Relaxed structures: Zn0.5Cd0.5Se/Zn0.375Cd0.1875Mg0.4375Se on InP(001)

Each layer is strained to the substrate's lattice, and an alloy is one quasirandom cell.

A superlattice of the two layers (Cd17Mg12Se48Zn19), relaxed in r2SCAN:
96
Lattice="8.3226 0 0 0 8.3226 0 0 0 35.0787" pbc="T T T"
Zn 0.013 0.032 0.776
Cd 4.135 0.03 0.838
Cd 0.016 4.126 0.793
Cd 4.137 4.123 0.836
Se 6.368 0.109 2.235
Se 1.942 0.011 2.31
Se 6.25 4.063 2.381
Se 2.064 4.161 2.452
Zn 2.039 2.046 3.723
Zn 6.285 2.043 3.73
Zn 2.038 6.285 3.72
Cd 6.291 6.294 3.764
Se 4.156 1.959 4.997
Se 0.005 2.079 5.127
Se 4.034 6.354 5.127
Se 0.135 6.242 5.258
Zn 0.037 0.038 6.516
Zn 4.119 0.038 6.511
Zn 0.036 4.121 6.524
Cd 4.11 4.114 6.525
Se 6.241 0.005 7.775
Se 2.076 0.125 7.907
Se 6.356 4.163 7.911
Se 1.95 4.048 8.046
Zn 2.04 2.038 9.437
Cd 2.029 6.296 9.431
Cd 6.301 6.298 9.444
Cd 6.303 2.033 9.453
Se 4.049 2.067 10.817
Se 0.134 1.937 10.985
Se 4.162 6.245 10.956
Se 0.007 6.366 11.123
Zn 0.047 0.034 12.544
Cd 4.108 0.042 12.496
Cd 0.051 4.108 12.482
Cd 4.101 4.108 12.466
Se 6.332 0.129 13.915
Se 6.228 4.032 13.991
Se 2.087 4.162 14.148
Se 1.99 8.32 14.071
Zn 2.088 2.062 15.436
Zn 6.236 2.061 15.418
Cd 6.237 6.261 15.38
Zn 2.092 6.258 15.451
Se 8.315 2.089 16.744
Se 4.169 2.07 16.787
Se 0.09 6.233 16.856
Se 4.076 6.235 16.901
Mg 4.151 0.027 18.318
Mg 4.151 4.118 18.346
Cd 8.314 0.041 18.386
Cd 8.317 4.121 18.42
Se 2.153 0.011 19.873
Se 6.16 0.052 19.888
Se 2.152 4.145 19.939
Se 6.164 4.103 19.951
Zn 6.207 2.045 21.327
Mg 6.217 6.271 21.344
Mg 2.098 2.043 21.368
Mg 2.104 6.272 21.35
Se 8.239 1.973 22.713
Se 4.23 2.023 22.789
Se 8.318 6.359 22.779
Se 4.164 6.303 22.854
Zn 4.187 0.026 24.22
Zn 8.288 0.029 24.221
Mg 4.189 4.143 24.21
Cd 8.295 4.142 24.214
Se 2.082 0.07 25.543
Se 6.231 -0.001 25.622
Se 2.141 4.108 25.694
Se 6.182 4.165 25.763
Zn 2.111 2.049 27.006
Zn 6.211 2.049 27.017
Mg 2.115 6.284 27.022
Zn 6.211 6.276 27.033
Se 0 2.064 28.292
Se 4.162 2.059 28.41
Se 8.263 6.258 28.357
Se 4.226 6.251 28.483
Mg 4.192 0.017 29.937
Cd 8.288 0.027 29.944
Mg 4.194 4.132 29.931
Cd 8.29 4.137 29.914
Se 2.123 4.168 31.433
Se 2.135 8.304 31.424
Se 6.189 0.049 31.523
Se 6.208 4.092 31.533
Mg 2.067 2.064 32.866
Zn 6.256 2.058 32.93
Mg 2.069 6.246 32.916
Mg 6.261 6.241 32.946
Se 8.288 1.978 34.333
Se 4.194 2.08 34.267
Se 4.155 6.235 34.36
Se 0.012 6.344 34.43
